Relaxed structures: amorphous Fe62Zr20P18

A learned potential made each cell by melting and quenching, and DFT then relaxed it at 0 K.

A cell of the glass, with its volume free (62 Fe, 18 P and 20 Zr atoms), relaxed in r2SCAN:
100
Lattice="11.2096 0 0 0 11.2096 0 0 0 11.2096" pbc="T T T"
Zr 4.771 2.653 0.209
Fe 0.868 9.152 0.302
Fe 1.147 4.685 0.674
Fe 8.903 6.158 0.675
Fe 5.984 10.947 0.653
Zr 4.731 7.674 0.803
Fe 2.15 2.611 1.133
P 8.756 3.913 1.088
P 9.948 9.747 1.112
Zr 3.001 0.114 1.173
Fe 7.468 2.061 1.33
Fe 3.607 5.005 1.326
Zr 7.815 8.408 1.647
Fe 1.754 6.719 1.845
Zr 6.507 5.281 1.861
Zr 10.644 2.423 1.972
Fe 10.767 7.851 2
Fe 8.636 0.15 2.164
Fe 10.608 5.277 2.176
Fe 0.36 10.799 2.205
Fe 4.919 9.681 2.551
P 3.549 2.253 2.898
Zr 5.776 0.971 3.205
P 5.827 7.586 3.153
Zr 2.178 9.035 3.165
Fe 3.833 6.285 3.302
Fe 1.567 1.251 3.39
P 7.117 3.331 3.42
Zr 1.783 4.189 3.382
P 9.288 6.757 3.423
Fe 7.078 9.954 3.552
Fe 4.762 3.984 3.914
P 10.587 0.63 3.971
Fe 8.522 1.534 4.107
Zr 9.772 9.382 4.13
Fe 3.382 11.071 4.255
Zr 0.633 6.719 4.496
Zr 9.308 4.403 4.805
Fe 4.992 9.237 5.014
P 3.194 7.382 5.138
Fe 0.011 2.388 5.193
Zr 6.378 6.089 5.283
P 7.444 8.596 5.334
Fe 6.391 2.439 5.384
Fe 1.128 11.164 5.458
Zr 3.043 2.348 5.738
Fe 9.192 7.224 5.737
P 4.948 0.473 5.795
Fe 3.272 5.23 5.804
P 0.799 4.431 5.901
Fe 2.562 9.299 6.056
Fe 0.211 8.617 6.243
Zr 7.414 11.006 6.168
P 8.527 2.229 6.295
P 5.131 4.008 6.39
Fe 10.157 0.572 6.557
Fe 4.461 7.53 7.03
Fe 1.823 6.86 7.083
P 8.399 5.629 7.221
Fe 10.782 6.088 7.16
Fe 7.219 3.799 7.251
Fe 2.976 0.111 7.407
Fe 4.973 9.949 7.473
Fe 1.098 1.593 7.576
Fe 1.959 3.997 7.84
Zr 10.112 3.528 7.945
Zr 7.439 8.143 7.884
Fe 0.551 10.297 7.87
Zr 5.513 1.679 8.049
Fe 5.977 5.813 8.146
P 10.091 8.279 8.076
Fe 2.837 8.974 8.441
Fe 8.265 1.406 8.47
Fe 9.194 10.332 8.452
Fe 4.442 3.993 8.551
Fe 3.36 6.178 8.684
P 10.503 0.906 8.943
Fe 6.754 10.644 9.027
Fe 3.083 1.959 9.089
Fe 0.837 7.887 9.195
Fe 0.78 5.373 9.335
Fe 9.423 6.249 9.265
Fe 5.026 8.104 9.283
Fe 4.361 10.926 9.728
Fe 1.829 11.041 9.757
Zr 7.362 4.011 9.958
Zr 0.796 2.57 10.187
Fe 2.855 4.264 10.271
P 6.862 1.379 10.383
Fe 7.102 6.768 10.439
Fe 9.451 8.395 10.438
Fe 4.996 5.485 10.497
P 6.851 9.001 10.526
Fe 9.23 2.029 10.696
Fe 10.205 4.438 10.697
Fe 2.463 6.735 10.796
Fe 3.061 9.122 10.754
Fe 8.37 10.842 10.895
Fe 10.887 0.159 11.083
Fe 11.144 6.724 11.192

A cell of the glass, with its volume free (62 Fe, 18 P and 20 Zr atoms), relaxed in r2SCAN:
100
Lattice="11.2095 0 0 0 11.2095 0 0 0 11.2095" pbc="T T T"
Fe 9.816 1.196 0.129
Zr 5.172 1.994 0.125
Zr 9.126 9.454 0.166
Fe 3.046 6.119 0.41
Fe 0.427 10.816 0.462
P 7.686 2.174 0.672
P 11.203 3.327 0.824
Fe 6.221 9.655 0.861
Zr 3.07 10.802 0.852
Fe 0.896 6.743 1.328
P 2.735 8.189 1.345
P 4.4 4.247 1.443
Fe 7.623 7.13 1.404
P 9.927 7.407 1.691
Fe 7.728 0.157 1.837
Fe 1.088 1.692 2.015
Zr 6.958 4.325 2.006
Fe 10.267 5.141 2.024
Fe 0.328 8.897 2.049
Zr 1.921 4.485 2.298
Zr 4.723 6.708 2.32
Fe 10.233 11.07 2.344
P 5.038 0.367 2.383
Fe 3.627 2.23 2.417
Zr 9.301 2.381 2.72
Fe 4.451 9.361 2.684
Fe 8.616 9.151 2.758
P 1.276 10.754 2.871
P 6.513 8.325 3.134
Fe 6.324 1.801 3.594
Fe 2.38 8.632 3.681
Fe 0.418 6.507 3.771
P 9.023 4.719 3.942
Fe 9.293 6.989 3.861
Fe 6.425 10.493 3.94
Fe 0.011 3.695 4
Fe 8.752 0.051 4.179
Fe 0.187 1.206 4.24
Fe 6.87 6.252 4.17
P 2.126 2.659 4.286
Zr 4.449 4.18 4.298
P 2.889 6.348 4.276
Zr 3.236 0.272 4.424
Fe 7.15 3.735 4.726
Zr 11.029 9.612 4.821
Fe 7.954 8.731 5.048
Fe 1.776 4.726 5.408
Zr 4.713 8.054 5.438
Fe 9.335 3.03 5.61
Fe 10.647 5.358 5.707
Fe 7.557 1.252 5.785
Fe 1.53 7.448 5.792
P 10.048 0.767 5.988
P 5.603 2.635 6.004
Fe 8.28 5.62 6.023
Fe 9.919 7.69 6.173
Fe 5.917 5.481 6.336
Fe 2.466 9.61 6.277
P 6.481 10.036 6.357
Fe 3.316 2.685 6.587
Zr 0.574 2.778 6.688
Fe 3.378 5.721 6.816
Fe 8.878 10.127 6.872
P 3.21 0.387 7.087
Fe 0.76 0.051 7.215
Fe 7.245 7.719 7.213
Fe 7.398 3.426 7.258
Fe 0.485 8.913 7.571
Fe 4.591 9.706 7.726
Fe 9.521 4.298 7.866
Zr 6.067 0.919 8.026
Zr 0.683 6.051 7.99
P 9.182 6.515 7.966
Fe 2.844 7.966 7.966
Fe 5.163 6.91 8.221
Zr 9.339 1.674 8.357
Zr 4.899 3.938 8.43
Fe 2.169 3.78 8.547
Fe 7.241 5.459 8.615
Fe 9.605 8.533 8.754
Fe 3.564 1.473 9.036
Fe 6.686 9.43 8.973
Fe 2.399 10.358 9.016
P 8.64 10.592 9.125
Fe 3.137 5.952 9.304
Fe 10.974 10.595 9.354
Fe 10.95 3.507 9.524
Fe 7.346 3.132 9.724
Fe 7.094 7.439 10.127
Fe 4.974 10.854 10.103
Zr 1.3 1.634 10.229
Zr 1.124 8.312 10.35
Zr 4.382 8.284 10.421
Fe 7.242 0.417 10.518
Zr 9.82 6.281 10.502
Fe 3.186 3.767 10.702
Fe 1.092 5.01 10.698
Fe 5.258 5.438 10.722
P 7.516 5.337 10.955
Fe 9.204 3.743 11.15

A cell of the glass, with its volume free (62 Fe, 18 P and 20 Zr atoms), relaxed in r2SCAN:
100
Lattice="11.2077 0 0 0 11.2077 0 0 0 11.2077" pbc="T T T"
Zr 7.367 6.764 0.385
Fe 0.27 8.789 0.427
Zr 0.968 5.85 0.491
Fe 9.393 11.144 0.568
Fe 4.384 1.146 0.75
Fe 2.905 3.638 0.706
Fe 9.799 6.54 1.21
Fe 9.888 4.094 1.339
Fe 2.817 10.027 1.311
Fe 1.949 1.455 1.365
Zr 5.74 3.696 1.462
Fe 9.307 9.034 1.545
Fe 8.241 2.165 1.634
Fe 10.719 1.736 1.692
P 2.319 7.831 1.655
Fe 7.078 11.188 1.784
Fe 1.021 3.638 2.291
P 5.559 6.259 2.254
P 4.883 10.481 2.267
Zr 0.599 10.502 2.666
P 9.256 0.15 2.802
P 3.398 2.879 2.885
Fe 0.332 7.714 2.946
Zr 6.604 8.648 2.936
Zr 2.994 5.62 2.986
Fe 5.547 1.515 3.057
P 9.054 7.542 3.125
Fe 3.211 0.41 3.193
Fe 11.085 5.444 3.344
Zr 7.798 5.408 3.535
P 7.246 2.913 3.571
Fe 1.312 1.766 3.784
Zr 3.256 8.829 4.009
Fe 5.219 4.135 4.226
Zr 10.064 3.153 4.282
Fe 7.751 0.792 4.456
Fe 5.218 6.663 4.463
Fe 5.333 10.901 4.532
Fe 10.524 0.717 4.714
Fe 1.667 3.986 4.719
Zr 9.365 9.563 4.766
P 0.684 8.932 4.926
Fe 10.214 6.943 4.997
Fe 7.59 7.531 5.218
Fe 1.615 6.789 5.289
Fe 1.873 11.033 5.251
Zr 3.63 1.911 5.424
P 5.571 8.691 5.441
Fe 3.59 5.594 5.775
Fe 7.128 10.211 5.988
Zr 7.389 3.244 6.115
Fe 0.211 5.17 6.194
Fe 8.939 5.367 6.167
Fe 0.704 1.846 6.254
P 4.881 3.912 6.534
Fe 6.318 5.854 6.496
Fe 4.251 10.339 6.577
Fe 2.057 8.982 6.736
Fe 4.138 7.614 6.87
Fe 0.05 10.527 6.871
Fe 5.932 0.89 7.043
Fe 10.911 8.033 7.021
Zr 9.044 0.804 7.089
Fe 2.253 4.168 7.084
Fe 8.361 7.361 7.385
P 9.085 9.505 7.504
Fe 2.365 0.249 7.732
Fe 3.973 2.476 8.112
P 10.276 6.063 8.086
Zr 10.572 3.523 8.154
P 1.702 2.41 8.272
Fe 4.279 5.287 8.393
Zr 1.79 6.723 8.418
Zr 6.47 9.432 8.378
Fe 6.088 3.571 8.459
P 8.152 2.706 8.637
Fe 8.093 5.119 8.609
Fe 3.372 9.472 8.6
Fe 0.197 0.858 8.853
Fe 6.345 6.697 8.851
Fe 0.855 9.512 9.043
Fe 4.607 0.414 9.155
P 4.323 7.64 9.197
Fe 9.578 10.653 9.526
Fe 2.343 4.191 9.653
Zr 9.703 7.976 9.805
Fe 2.589 1.711 10.219
Zr 6.964 1.016 10.32
Fe 4.624 3.113 10.315
P 6.165 4.877 10.276
Fe 10.056 5.164 10.318
Fe 9.649 1.938 10.402
P 2.782 10.715 10.386
Fe 2.419 8.406 10.639
Fe 8.094 3.735 10.835
Fe 0.548 2.967 10.972
P 7.747 9.593 11.029
Fe 0.528 0.07 11.055
Zr 5.104 9.454 11.078
Zr 4.002 6.091 11.191

A cell of the glass, with its volume free (62 Fe, 18 P and 20 Zr atoms), relaxed in r2SCAN:
100
Lattice="11.169 0 0 0 11.169 0 0 0 11.169" pbc="T T T"
Zr 7.528 5.911 0.297
Fe 1.993 9.601 0.649
Fe 11.154 2.216 1.031
Fe 4.723 2.456 1.001
P 8.791 2.567 1.092
Fe 10.187 6.468 1.117
Fe 6.869 1.173 1.178
Zr 9.418 11.041 1.303
Fe 5.041 5.475 1.429
P 9.049 8.461 1.382
Zr 6.495 9.654 1.445
Fe 6.774 3.581 1.519
P 1.029 0.206 1.652
Fe 0.465 4.475 1.744
Fe 2.939 4.692 1.687
Zr 1.769 7.01 1.735
Fe 4.085 8.31 1.705
Fe 3.939 11.133 1.895
Fe 9.135 4.491 2.25
P 6.1 7.214 2.256
Zr 2.437 2.425 2.67
P 4.946 3.817 2.945
Fe 8.461 6.992 2.989
Zr 11.017 9.058 3.075
P 7.572 0.305 3.199
Fe 2.512 9.405 3.248
Fe 5.36 1.391 3.274
Fe 6.713 5.328 3.411
Fe 10.801 6.101 3.43
P 1.683 5.109 3.676
Fe 8.443 9.395 3.812
Fe 0.894 0.392 3.871
Zr 4.077 6.64 4.006
Fe 4.802 9.79 4.126
P 3.286 0.341 4.172
Fe 9.665 0.544 4.164
Zr 7.557 2.875 4.336
Zr 10.891 3.111 4.283
Fe 6.495 8.09 4.272
P 8.967 5.16 4.491
Fe 1.45 7.468 4.564
Fe 9.577 7.459 5.093
Fe 4.956 4.047 5.168
Fe 2.654 4.801 5.623
Zr 7.04 11.101 5.72
Zr 2.811 2.257 5.946
P 0.392 1.016 5.982
Zr 2.108 9.988 6.005
Zr 0.24 5.59 6.122
P 7.745 8.425 6.137
P 5.462 2.05 6.177
Zr 6.918 5.823 6.221
Fe 4.394 0.011 6.29
Fe 9.352 1.745 6.294
Zr 9.874 10.076 6.335
P 0.313 8.135 6.519
Fe 9.233 4.213 6.571
P 4.231 6.04 6.563
Zr 5.133 8.658 6.888
Fe 2.458 7.396 7.078
Fe 7.221 2.942 7.223
Fe 0.48 3.021 7.237
Fe 4.666 3.947 7.556
Fe 9.374 7.19 7.561
Fe 1.952 0.792 8.098
Fe 8.355 0.64 8.201
Fe 10.767 0.638 8.196
Fe 2.304 5.237 8.186
Fe 7.686 9.458 8.158
Fe 6.001 0.109 8.254
Fe 4.355 1.689 8.483
Fe 9.47 2.841 8.505
Fe 0.503 7.262 8.643
P 2.508 3.019 8.737
Fe 10.909 4.922 8.708
Fe 8.518 5.043 8.71
Fe 4.779 6.537 8.657
Fe 1.129 9.664 8.662
Fe 3.668 10.38 8.731
P 6.343 4.921 8.817
Fe 7.115 7.204 8.794
Fe 9.762 9.875 9.366
Fe 5.734 9.232 9.617
Fe 0.383 2.395 9.654
Fe 9.662 6.804 9.932
Zr 2.863 7.791 9.888
Zr 7.014 2.661 9.993
P 7.505 10.93 10.236
Fe 9.427 1.354 10.329
Zr 4.21 4.525 10.326
Fe 8.102 8.591 10.527
Fe 0.336 11.056 10.507
Fe 0.829 5.841 10.648
Fe 5.299 0.533 10.651
Zr 2.651 1.147 10.818
Fe 9.934 4.152 10.849
Fe 1.761 3.682 11.045
Fe 5.326 7.319 10.99
Fe 0.017 8.416 10.962
P 4.143 9.802 11.129
